Relaxed structures: I4/mmm Na4OI2(001) on F-43m GaN(100)

1 cell of Na4OI2(001) on 2 of GaN(100), with [100] along [001]; the film is strained by −2.3% and −2.3% in the plane and +1.6% along its normal. The learned potential PET-MAD placed the film on the substrate, for up to three pairs of terminations. DFT then relaxed up to 6 Å on each side of the interface, with the rest of the substrate held and the rest of the film rigid, and the same atoms of each slab alone.

The interface (18 Ga, 6 I, 18 N, 12 Na and 3 O atoms), relaxed in r2SCAN+rVV10:
57
Lattice="3.1795 3.1795 0 -3.1795 3.1795 0 0 0 56" pbc="T T F"
Ga -1.588 4.769 6.576
N -0.079 1.592 7.138
N 0.078 4.771 7.144
Ga -0.001 0.003 8.271
Ga 0.001 3.18 8.271
N -1.589 3.177 9.399
N 1.59 3.185 9.4
Ga -1.589 1.591 10.521
Ga 1.59 1.591 10.52
N 0 1.59 11.639
N 0 4.769 11.639
Ga 0 0 12.764
Ga 0 3.179 12.764
N -1.59 3.18 13.888
N 1.59 3.18 13.888
Ga -1.59 1.59 15.012
Ga 1.59 1.59 15.012
N 0 1.59 16.136
N 0 4.769 16.136
Ga 0 0 17.26
Ga 0 3.179 17.26
N -1.59 3.18 18.384
N 1.59 3.18 18.384
Ga -1.59 1.59 19.508
Ga 1.59 1.59 19.508
N 0 1.589 20.629
N 0 4.769 20.629
Ga 0 0 21.748
Ga 0 3.179 21.746
N -1.59 3.179 22.868
N 1.59 3.179 22.868
Ga 1.59 1.589 23.992
Ga 1.589 4.768 23.991
N 0 1.521 25.133
N 0 4.836 25.133
Ga -0.002 3.179 25.841
Na 3.176 3.178 27.014
I -0.015 3.176 28.48
Na 1.572 1.582 30.955
O 3.162 3.172 31.008
Na 1.573 4.762 30.955
Na 3.161 3.171 33.26
I -0.017 3.171 33.438
I 3.163 3.171 36.522
Na -0.019 3.172 36.699
Na 1.569 1.58 38.981
O -0.018 3.172 38.983
Na 1.573 4.76 38.982
Na -0.019 3.171 41.266
I 3.163 3.171 41.443
I -0.017 3.171 44.527
Na 3.161 3.172 44.705
Na 1.573 1.583 46.975
O 3.168 3.172 46.969
Na 1.58 4.766 46.978
Na 3.163 3.168 49.227
I -0.018 3.169 49.448

The strained slab of I4/mmm Na4OI2(001) alone (6 I, 12 Na and 3 O atoms), relaxed in r2SCAN+rVV10:
21
Lattice="3.1795 3.1795 0 -3.1795 3.1795 0 0 0 34.56" pbc="T T F"
I -0.021 3.165 6.765
Na 3.158 3.165 7.033
Na 1.569 1.575 9.279
O 3.158 3.165 9.286
Na 1.566 4.753 9.279
Na 3.157 3.165 11.556
I -0.021 3.165 11.734
I 3.158 3.166 14.818
Na -0.023 3.166 14.995
Na 1.565 1.574 17.277
O -0.022 3.166 17.279
Na 1.569 4.754 17.278
Na -0.023 3.165 19.562
I 3.158 3.165 19.739
I -0.021 3.166 22.823
Na 3.157 3.166 23.001
Na 1.569 1.577 25.271
O 3.164 3.166 25.265
Na 1.576 4.76 25.274
Na 3.159 3.162 27.523
I -0.023 3.163 27.744

The interface (18 Ga, 6 I, 18 N, 12 Na and 3 O atoms), relaxed in r2SCAN+rVV10:
57
Lattice="3.1795 3.1795 0 -3.1795 3.1795 0 0 0 57.6" pbc="T T F"
N -0.064 1.591 7.15
Ga 0.005 0.264 8.361
Ga 0.005 2.916 8.366
N -1.59 3.185 9.468
N 1.591 3.177 9.469
Ga -1.572 4.77 10.606
Ga 1.573 4.77 10.601
N 0 1.59 11.708
N 0.001 4.77 11.723
Ga 0 0 12.842
Ga 0 3.179 12.842
N -1.59 3.18 13.967
N 1.59 3.18 13.967
Ga -1.59 1.59 15.091
Ga 1.59 1.59 15.091
N 0 1.59 16.215
N 0 4.769 16.215
Ga 0 0 17.339
Ga 0 3.179 17.339
N -1.59 3.18 18.463
N 1.59 3.18 18.463
Ga -1.59 1.59 19.587
Ga 1.59 1.59 19.587
N 0 1.59 20.711
N 0 4.769 20.711
Ga -3.177 3.18 21.833
Ga -0.004 3.18 21.833
N -1.59 3.179 22.957
N 1.589 3.178 22.957
Ga 1.589 1.596 24.08
Ga 1.589 4.761 24.078
N -0.003 1.588 25.205
N 0 4.768 25.205
Ga -2.966 3.177 26.327
Ga -0.216 3.177 26.328
N -1.591 3.198 27.464
I 1.586 3.191 29.176
Na -1.595 3.191 29.662
Na -0.006 1.601 31.868
O -1.596 3.191 31.927
Na -0.006 4.781 31.867
Na -1.597 3.191 34.184
I 1.584 3.191 34.361
I -1.596 3.192 37.445
Na 1.582 3.192 37.623
Na -0.006 1.601 39.905
O 1.583 3.192 39.906
Na -0.01 4.78 39.904
Na 1.582 3.191 42.189
I -1.596 3.191 42.367
I 1.584 3.192 45.45
Na -1.597 3.192 45.628
Na 0.002 1.607 47.901
O -1.591 3.193 47.892
Na -0.006 4.783 47.898
Na -1.595 3.189 50.151
I 1.582 3.189 50.371
